Relaxed surfaces of AuIr3Sn4 (Pmn21)

Miller indices refer to the conventional cell with roughly a = 4.1 Å, b = 14.1 Å, c = 5.6 Å. A slab's termination, or an adsorbate's site, needn't be the most stable one. Unless it was free, the lattice is the bulk crystal's, which may come from another functional.

A (010) slab (2 Au, 6 Ir and 8 Sn atoms), relaxed in RPBE:
16
Lattice="4.1116 0 0 0 5.6186 0 0 0 27.9003" pbc="T T F"
Sn 0 1.058 7.303
Au 2.056 2.893 8.448
Ir 2.056 0.08 8.675
Sn 0 4.324 9.863
Sn 2.056 1.383 11.059
Ir 0 2.83 12.122
Ir 0 0.008 12.233
Sn 2.056 4.226 13.367
Sn 0 1.417 14.534
Ir 2.056 2.817 15.668
Ir 2.056 0.02 15.779
Sn 0 4.192 16.841
Sn 2.056 1.515 18.037
Ir 0 2.889 19.225
Au 0 0.084 19.452
Sn 2.056 3.867 20.597

A (010) slab with H added as an adsorbate (4 Au, 1 H, 12 Ir and 16 Sn atoms), relaxed in RPBE with the first 16 atoms held:
33
Lattice="4.1116 5.6186 0 -4.1116 5.6186 0 0 0 27.9003" pbc="T T F"
Sn 0 1.058 6.053
Sn 0 6.676 6.053
Au -2.056 2.893 7.198
Au 2.056 2.893 7.198
Ir -2.056 5.698 7.425
Ir 2.056 5.698 7.425
Sn 0 4.324 8.613
Sn 0 9.943 8.613
Sn -2.056 7.002 9.809
Sn 2.056 7.002 9.809
Ir 0 2.83 10.872
Ir 0 8.448 10.872
Ir 0 0.008 10.983
Ir 0 5.626 10.983
Sn -2.056 4.226 12.117
Sn 2.056 4.226 12.117
Sn 0 1.407 13.299
Sn 0 7.024 13.293
Ir -2.057 2.825 14.415
Ir 2.057 2.825 14.415
Ir -2.05 5.631 14.522
Ir 2.05 5.631 14.522
Sn 0 4.185 15.634
Sn 0 9.826 15.61
Sn -2.054 7.138 16.772
Sn 2.054 7.138 16.772
Ir 0 8.475 17.976
Ir 0 2.828 18.117
Au 0 5.664 18.182
Au 0 11.231 18.259
H 0 1.65 19.319
Sn -2.088 3.83 19.412
Sn 2.088 3.83 19.412

A (010) slab with H added as an adsorbate (4 Au, 1 H, 12 Ir and 16 Sn atoms), relaxed in RPBE with the first 16 atoms held:
33
Lattice="4.1116 5.6186 0 -4.1116 5.6186 0 0 0 27.9003" pbc="T T F"
Sn 0 1.058 6.053
Sn 0 6.676 6.053
Au -2.056 2.893 7.198
Au 2.056 2.893 7.198
Ir -2.056 5.698 7.425
Ir 2.056 5.698 7.425
Sn 0 4.324 8.613
Sn 0 9.943 8.613
Sn -2.056 7.002 9.809
Sn 2.056 7.002 9.809
Ir 0 2.83 10.872
Ir 0 8.448 10.872
Ir 0 0.008 10.983
Ir 0 5.626 10.983
Sn -2.056 4.226 12.117
Sn 2.056 4.226 12.117
Sn 0.004 1.423 13.284
Sn -0.004 7.042 13.284
Ir -2.056 2.827 14.42
Ir 2.056 2.833 14.438
Ir -2.056 5.643 14.517
Ir 2.056 5.661 14.539
Sn 0.002 4.212 15.582
Sn -0.002 9.831 15.582
Sn -2.056 7.103 16.781
Sn 2.056 7.201 16.822
Ir 0.07 2.93 17.971
Ir -0.07 8.549 17.971
Au -0.006 0.135 18.203
Au 0.006 5.753 18.203
Sn -2.056 3.832 19.273
Sn 2.056 4.061 19.317
H 2.056 4.389 21.044

A (010) slab with S added as an adsorbate (4 Au, 12 Ir, 1 S and 16 Sn atoms), relaxed in RPBE with the first 16 atoms held:
33
Lattice="4.1116 5.6186 0 -4.1116 5.6186 0 0 0 27.9003" pbc="T T F"
Sn 0 1.058 6.053
Sn 0 6.676 6.053
Au -2.056 2.893 7.198
Au 2.056 2.893 7.198
Ir -2.056 5.698 7.425
Ir 2.056 5.698 7.425
Sn 0 4.324 8.613
Sn 0 9.943 8.613
Sn -2.056 7.002 9.809
Sn 2.056 7.002 9.809
Ir 0 2.83 10.872
Ir 0 8.448 10.872
Ir 0 0.008 10.983
Ir 0 5.626 10.983
Sn -2.056 4.226 12.117
Sn 2.056 4.226 12.117
Sn 0 1.398 13.291
Sn 0 7.015 13.316
Ir -2.035 2.825 14.394
Ir 2.035 2.825 14.394
Ir -2.078 5.626 14.543
Ir 2.078 5.626 14.543
Sn 0 4.194 15.635
Sn 0 9.787 15.662
Sn -2.104 7.163 16.791
Sn 2.104 7.163 16.791
Ir 0 8.412 17.958
Ir 0 2.865 18.062
Au 0 5.633 18.084
Au 0 0.059 18.344
Sn -2.093 3.884 19.52
Sn 2.093 3.884 19.52
S 0 8.008 20.4

A (010) slab with S added as an adsorbate (4 Au, 12 Ir, 1 S and 16 Sn atoms), relaxed in RPBE with the first 16 atoms held:
33
Lattice="4.1116 5.6186 0 -4.1116 5.6186 0 0 0 27.9003" pbc="T T F"
Sn 0 1.058 6.053
Sn 0 6.676 6.053
Au -2.056 2.893 7.198
Au 2.056 2.893 7.198
Ir -2.056 5.698 7.425
Ir 2.056 5.698 7.425
Sn 0 4.324 8.613
Sn 0 9.943 8.613
Sn -2.056 7.002 9.809
Sn 2.056 7.002 9.809
Ir 0 2.83 10.872
Ir 0 8.448 10.872
Ir 0 0.008 10.983
Ir 0 5.626 10.983
Sn -2.056 4.226 12.117
Sn 2.056 4.226 12.117
Sn 0.011 1.422 13.297
Sn -0.011 7.04 13.297
Ir -2.056 2.842 14.381
Ir 2.056 2.834 14.471
Ir 2.056 5.636 14.518
Ir -2.056 5.65 14.548
Sn -0.011 4.199 15.646
Sn 0.011 9.818 15.646
Sn 2.056 7.207 16.713
Sn -2.056 7.121 16.859
Ir 0.011 2.822 18.041
Ir -0.011 8.441 18.041
Au 0.05 5.615 18.145
Au 4.062 5.615 18.145
Sn 2.056 3.929 19.395
Sn 2.056 7.938 19.762
S 2.056 5.746 21.103

A (010) slab (4 Au, 12 Ir and 16 Sn atoms), relaxed in RPBE with the first 16 atoms held:
32
Lattice="4.1116 5.6186 0 -4.1116 5.6186 0 0 0 27.9003" pbc="T T F"
Sn 0 1.058 6.053
Sn 0 6.676 6.053
Au -2.056 2.893 7.198
Au 2.056 2.893 7.198
Ir -2.056 5.698 7.425
Ir 2.056 5.698 7.425
Sn 0 4.324 8.613
Sn 0 9.943 8.613
Sn -2.056 7.002 9.809
Sn 2.056 7.002 9.809
Ir 0 2.83 10.872
Ir 0 8.448 10.872
Ir 0 0.008 10.983
Ir 0 5.626 10.983
Sn -2.056 4.226 12.117
Sn 2.056 4.226 12.117
Sn 0.001 1.417 13.287
Sn -0.001 7.035 13.287
Ir -2.056 2.823 14.425
Ir 2.056 2.824 14.42
Ir -2.056 5.64 14.524
Ir 2.056 5.643 14.524
Sn 0.002 4.206 15.589
Sn -0.002 9.824 15.589
Sn -2.056 7.135 16.782
Sn 2.056 7.138 16.793
Ir 0.013 2.898 17.962
Ir -0.013 8.516 17.962
Au 0.005 0.093 18.193
Au -0.005 5.712 18.193
Sn -2.056 3.843 19.331
Sn 2.056 3.905 19.336
